Relaxed structures: Cmcm NaAlF4(010) on Fm-3m PbS(110)

4 cells of NaAlF4(010) on 3 of PbS(110), with [100] along [1-1-2]; the film is strained by +0.9% and −1.3% in the plane and +0.2% along its normal. The learned potential PET-MAD placed the film on the substrate, for up to three pairs of terminations. DFT then relaxed up to 6 Å on each side of the interface, with the rest of the substrate held and the rest of the film rigid, and the same atoms of each slab alone.

The interface (24 Al, 96 F, 24 Na, 33 Pb and 33 S atoms), relaxed in r2SCAN+rVV10:
210
Lattice="4.2033 5.9444 0 -8.4066 5.9444 0 0 0 57.6" pbc="T T F"
Pb 0.002 0.223 7.056
S -0.003 2.885 7.131
Pb -4.202 6.167 7.056
Pb 0.002 6.167 7.056
S -4.206 8.829 7.131
S -0.003 8.829 7.131
S -6.305 5.978 8.905
S -2.101 5.978 8.905
S 2.102 5.978 8.905
Pb -2.104 3.016 8.973
Pb 2.099 3.016 8.973
Pb -2.104 8.96 8.973
Pb -0.002 0.081 11.276
S 0.002 2.871 11.304
Pb -4.205 6.025 11.276
Pb -0.002 6.025 11.276
S -4.201 8.815 11.304
S 0.002 8.815 11.304
Pb -2.102 2.972 13.299
Pb 2.102 2.972 13.299
S -6.305 5.944 13.299
S -2.102 5.944 13.299
S 2.102 5.944 13.299
Pb -2.102 8.917 13.299
Pb 0 0 15.4
S -4.203 2.972 15.4
S 0 2.972 15.4
Pb -4.203 5.944 15.4
Pb 0 5.944 15.4
S -4.203 8.917 15.4
Pb -2.102 2.972 17.502
Pb 2.102 2.972 17.502
S -6.305 5.944 17.502
S -2.102 5.944 17.502
S 2.102 5.944 17.502
Pb -2.102 8.917 17.502
Pb 0 0 19.604
S -4.203 2.972 19.604
S 0 2.972 19.604
Pb -4.203 5.944 19.604
Pb 0 5.944 19.604
S -4.203 8.917 19.604
Pb -2.102 2.972 21.705
Pb 2.102 2.972 21.705
S -6.305 5.944 21.705
S -2.102 5.944 21.705
S 2.102 5.944 21.705
Pb -2.102 8.917 21.705
S -4.183 3.069 23.694
S -0.001 3.065 23.715
Pb -4.194 5.845 23.728
Pb -0.002 5.842 23.748
S -4.218 9.014 23.674
Pb -4.215 11.803 23.717
Pb -2.119 2.881 25.998
S -6.297 5.876 26.04
S 2.108 5.87 26.023
Pb -6.269 8.826 25.98
Pb -2.115 8.776 25.959
S -2.104 5.852 26.145
S 0.025 2.996 27.832
S -0.065 8.945 27.8
S -4.158 8.959 27.836
Pb -4.27 5.722 27.95
Pb -4.184 11.65 27.851
Pb 0.063 5.68 27.997
Na -1.298 8.359 30.308
Na 0.796 2.391 30.441
F -5.252 4.682 30.72
F 1.06 4.703 30.719
F -1.285 1.331 30.766
F -7.334 6.088 30.798
F -1.037 6.071 30.78
F -3.357 7.292 30.767
F -3.335 2.877 30.89
F -5.459 8.787 30.883
Na 3.21 5.087 31.15
Na -3.1 5.104 31.253
F -1.069 3.703 31.788
F -3.201 9.662 31.783
Al -2.183 2.193 31.981
Al -6.341 5.239 31.968
Al -0.036 5.245 31.97
Al -4.282 8.14 31.978
F -5.294 6.671 32.361
F 0.974 6.694 32.37
F -1.001 1.579 33.245
F -5.349 4.32 33.221
F 0.959 4.336 33.224
F -3.099 7.539 33.25
F -3.046 3.12 33.318
F -7.495 5.788 33.28
F -1.211 5.779 33.27
F -5.161 9.05 33.314
Al -0.047 0.75 34.54
F 1.103 2.165 34.469
Al -4.25 3.718 34.539
Al 2.056 3.719 34.539
F -3.32 5.294 34.48
F 2.995 5.286 34.483
Al -2.15 6.697 34.54
F -0.989 8.102 34.469
F -1.062 1.467 35.799
F -3.242 3.008 35.802
F -5.266 4.44 35.799
F 1.039 4.44 35.799
F -7.445 5.981 35.802
F -1.14 5.981 35.802
F -3.164 7.412 35.799
F -5.343 8.953 35.802
Na -1.101 3.723 36.153
Na -5.304 6.695 36.153
Na 1.001 6.695 36.153
Na -3.202 9.668 36.153
Na -0.052 0.75 37.769
Na -4.255 3.723 37.769
Na 2.05 3.723 37.769
Na -2.154 6.695 37.769
F -0.09 3.006 38.12
F -2.114 4.44 38.122
F -4.293 5.978 38.12
F 2.011 5.978 38.12
F -6.318 7.412 38.122
F -0.013 7.412 38.122
F -2.192 8.95 38.12
F -4.216 10.384 38.122
F -2.153 2.236 39.442
Al -1.102 3.721 39.385
F -6.356 5.208 39.442
F -0.051 5.208 39.442
Al -5.305 6.693 39.385
Al 1 6.693 39.385
F -4.254 8.18 39.442
Al -3.203 9.666 39.385
F -0.047 2.979 40.656
F -2.148 4.464 40.663
F -4.25 5.952 40.656
F 2.054 5.952 40.656
F -6.352 7.436 40.663
F -0.047 7.436 40.663
F -2.149 8.924 40.656
F -4.25 10.408 40.663
F -0.05 0.751 41.876
Al 1.001 2.236 41.933
F -4.253 3.723 41.876
F 2.052 3.723 41.876
Al -3.203 5.209 41.933
Al 3.102 5.209 41.933
F -2.152 6.695 41.876
Al -1.101 8.181 41.933
F -0.011 2.954 43.196
F -2.191 4.494 43.198
F -4.215 5.926 43.196
F 2.09 5.926 43.196
F -6.394 7.467 43.198
F -0.089 7.467 43.198
F -2.113 8.898 43.196
F -4.292 10.439 43.198
Na -2.152 2.237 43.549
Na -6.355 5.209 43.549
Na -0.05 5.209 43.549
Na -4.253 8.181 43.549
Na 0.999 2.237 45.165
Na -3.204 5.209 45.165
Na 3.1 5.209 45.165
Na -1.103 8.181 45.165
F -1.141 1.52 45.516
F -3.165 2.954 45.519
F -5.344 4.492 45.516
F 0.961 4.492 45.516
F -7.368 5.926 45.519
F -1.063 5.926 45.519
F -3.243 7.464 45.516
F -5.267 8.898 45.519
Al -2.151 2.237 46.776
F -1.101 3.724 46.836
Al -6.354 5.209 46.776
Al -0.049 5.209 46.776
F -5.304 6.696 46.836
F 1.001 6.696 46.836
Al -4.253 8.181 46.776
F -3.203 9.668 46.836
F -1.093 1.49 48.048
F -5.296 4.462 48.048
F 1.009 4.462 48.048
F -3.194 7.434 48.048
F -3.198 2.977 48.062
F -7.401 5.95 48.062
F -1.096 5.95 48.062
F -5.299 8.922 48.062
F 1 2.237 49.274
F -3.203 5.209 49.274
F 3.102 5.209 49.274
F -1.101 8.181 49.274
Al -0.05 0.75 49.361
Al -4.254 3.722 49.361
Al 2.051 3.722 49.361
Al -2.152 6.694 49.361
F -1.089 1.483 50.566
F -3.227 2.995 50.577
Na -1.107 3.725 50.587
F -5.292 4.455 50.566
F 1.013 4.455 50.566
F -7.43 5.968 50.577
F -1.125 5.968 50.577
Na -5.31 6.697 50.587
Na 0.995 6.697 50.587
F -3.19 7.427 50.566
F -5.328 8.94 50.577
Na -3.209 9.669 50.587

The strained slab of Cmcm NaAlF4(010) alone (24 Al, 96 F and 24 Na atoms), relaxed in r2SCAN+rVV10:
144
Lattice="4.2033 5.9444 0 -8.4066 5.9444 0 0 0 33.6" pbc="T T F"
F -1.212 1.401 6.889
Na 0.875 2.334 6.883
F -3.102 3.088 6.903
F -5.412 4.378 6.888
F 1.06 4.612 6.889
Na 3.224 5.132 6.871
Na -3.325 5.304 6.875
F -1.162 5.832 6.902
F -7.303 6.064 6.904
F -3.145 7.581 6.888
Na -0.983 8.107 6.878
F -5.368 8.801 6.902
Al -2.15 2.243 8.103
Al -6.352 5.216 8.103
Al -0.047 5.217 8.103
Al -4.251 8.188 8.102
F -0.895 3.586 8.176
F -5.097 6.558 8.184
F 0.8 6.846 8.189
F -3.402 9.818 8.182
F -1.173 1.395 9.402
F -3.108 3.09 9.415
F -5.377 4.364 9.4
F 1.077 4.578 9.402
F -1.164 5.842 9.415
F -7.314 6.058 9.415
F -3.122 7.554 9.401
F -5.364 8.815 9.416
F 0.915 2.307 10.615
F 3.192 5.154 10.615
F -3.291 5.282 10.613
F -1.008 8.126 10.613
Al -0.046 0.758 10.68
Al -4.249 3.73 10.68
Al 2.055 3.729 10.68
Al -2.148 6.702 10.68
F -1.06 1.474 11.941
F -3.24 3.015 11.943
F -5.264 4.447 11.941
F 1.041 4.447 11.941
F -7.443 5.988 11.943
F -1.138 5.987 11.943
F -3.162 7.419 11.941
F -5.341 8.96 11.943
Na -1.099 3.73 12.295
Na -5.302 6.702 12.295
Na 1.003 6.702 12.295
Na -3.2 9.675 12.295
Na -0.05 0.757 13.91
Na -4.253 3.73 13.91
Na 2.052 3.73 13.91
Na -2.152 6.702 13.91
F -0.088 3.013 14.261
F -2.112 4.447 14.264
F -4.292 5.985 14.261
F 2.013 5.985 14.261
F -6.316 7.419 14.264
F -0.011 7.419 14.264
F -2.19 8.957 14.261
F -4.214 10.391 14.264
Al -1.1 3.728 15.526
Al -5.303 6.7 15.526
Al 1.002 6.7 15.526
Al -3.201 9.673 15.526
F -2.151 2.243 15.583
F -6.354 5.215 15.583
F -0.049 5.215 15.583
F -4.252 8.187 15.583
F -0.045 2.986 16.797
F -2.146 4.471 16.804
F -4.248 5.959 16.797
F 2.056 5.959 16.797
F -6.35 7.443 16.804
F -0.045 7.443 16.804
F -2.147 8.931 16.797
F -4.248 10.415 16.804
F -0.048 0.758 18.017
F -4.251 3.73 18.017
F 2.054 3.73 18.017
F -2.15 6.702 18.017
Al 1.003 2.243 18.074
Al -3.201 5.216 18.074
Al 3.104 5.216 18.074
Al -1.099 8.188 18.074
F -0.01 2.961 19.337
F -2.189 4.501 19.34
F -4.213 5.933 19.337
F 2.092 5.933 19.337
F -6.392 7.474 19.34
F -0.087 7.474 19.34
F -2.111 8.905 19.337
F -4.29 10.446 19.34
Na -2.15 2.244 19.691
Na -6.353 5.216 19.691
Na -0.048 5.216 19.691
Na -4.251 8.188 19.691
Na 1.001 2.244 21.307
Na -3.203 5.216 21.307
Na 3.102 5.216 21.307
Na -1.101 8.188 21.307
F -1.139 1.527 21.657
F -3.163 2.961 21.66
F -5.342 4.499 21.657
F 0.963 4.499 21.657
F -7.367 5.933 21.66
F -1.062 5.933 21.66
F -3.241 7.471 21.657
F -5.265 8.905 21.66
Al -2.149 2.244 22.918
Al -6.353 5.216 22.918
Al -0.048 5.216 22.918
Al -4.251 8.188 22.918
F -1.099 3.731 22.978
F -5.302 6.703 22.978
F 1.002 6.703 22.978
F -3.201 9.675 22.978
F -1.091 1.497 24.189
F -3.196 2.984 24.203
F -5.294 4.469 24.189
F 1.011 4.469 24.189
F -7.399 5.957 24.203
F -1.094 5.957 24.203
F -3.192 7.441 24.189
F -5.297 8.929 24.203
F 1.002 2.244 25.415
F -3.201 5.216 25.415
F 3.104 5.216 25.415
F -1.1 8.188 25.415
Al -0.049 0.757 25.502
Al -4.252 3.729 25.502
Al 2.053 3.729 25.502
Al -2.15 6.702 25.502
F -1.087 1.49 26.707
F -3.225 3.002 26.718
Na -1.105 3.732 26.729
F -5.29 4.462 26.707
F 1.015 4.462 26.707
F -7.428 5.975 26.718
F -1.123 5.974 26.718
Na -5.309 6.704 26.729
Na 0.996 6.704 26.729
F -3.188 7.434 26.707
F -5.327 8.947 26.718
Na -3.207 9.677 26.729
